Relaxed surfaces of SnNHO (R3m)

Miller indices refer to the conventional cell with roughly a = 3.2 Å, c = 14.2 Å. A slab's termination, or an adsorbate's site, needn't be the most stable one. Unless it was free, the lattice is the bulk crystal's, which may come from another functional.

A (0001) slab (3 H, 3 N, 3 O and 3 Sn atoms), relaxed in r2SCAN+rVV10 with the first 4 atoms held:
12
Lattice="3.2409 0 0 -1.6205 2.8067 0 0 0 27.332" pbc="T T F"
O 0 1.871 12.117
Sn 0 0 13.191
N 1.62 0.936 14.184
H 1.62 0.936 15.215
O 0 0 6.995
Sn 1.62 0.936 7.987
N 0 1.871 9.042
H 0 1.871 10.064
O 1.62 0.936 17.285
Sn 0 1.871 18.305
N 0 0 19.355
H 0 0 20.373

A (01-18) slab (7 H, 7 N, 7 O and 7 Sn atoms), relaxed in r2SCAN+rVV10 with the first 10 atoms held:
28
Lattice="3.2409 0 0 0 8.9883 0 0 0 25.1484" pbc="T T F"
Sn 1.62 1.662 10.625
N 0 2.991 10.933
H 0 3.561 11.792
O 1.62 6.939 11.802
Sn 0 8.313 12.179
N 1.62 0.653 12.487
H 1.62 1.224 13.346
O 0 4.602 13.357
Sn 1.62 5.976 13.733
N 0 7.304 14.042
H 0 8.317 6.834
N 0 7.307 6.916
O 0 4.704 7.057
Sn 1.62 6.123 7.275
O 1.62 2.558 8.733
Sn 0 3.918 8.984
N 1.62 5.314 9.232
H 1.62 5.94 10.041
O 0 0.27 10.314
O 1.62 2.327 14.899
H 0 7.864 14.903
Sn 0 3.664 15.265
N 1.62 4.974 15.655
H 1.62 5.598 16.457
O 0 8.963 16.454
Sn 1.62 1.191 16.634
N 0 2.545 17.174
H 0 3.111 18.02

A (01-15) slab (7 H, 7 N, 7 O and 7 Sn atoms), relaxed in r2SCAN+rVV10 with the first 12 atoms held:
28
Lattice="3.2409 0 0 1.6205 6.8303 0 0 0 27.3093" pbc="T T F"
O 3.241 2.686 11.23
Sn 1.62 4.109 11.284
N 3.241 5.473 11.282
H 3.241 6.225 11.989
O 1.62 0.763 13.276
Sn 3.241 2.187 13.33
N 1.62 3.551 13.328
H 1.62 4.302 14.034
O 1.62 5.671 15.321
Sn 1.62 0.265 15.375
N 3.241 1.629 15.373
H 3.241 2.38 16.079
H 1.62 2.944 6.203
N 1.62 1.948 6.397
Sn 3.241 0.892 7.039
O 3.241 6.27 7.125
N 3.241 0.521 9.12
O 1.62 4.544 9.232
Sn 3.241 5.94 9.182
H 3.241 1.307 9.78
O 3.241 3.764 17.315
Sn 1.62 5.185 17.39
N 3.241 6.522 17.454
H 1.62 0.445 18.161
O 1.62 1.846 19.343
Sn 3.241 3.083 19.27
N 1.62 4.508 19.497
H 1.62 5.272 20.171
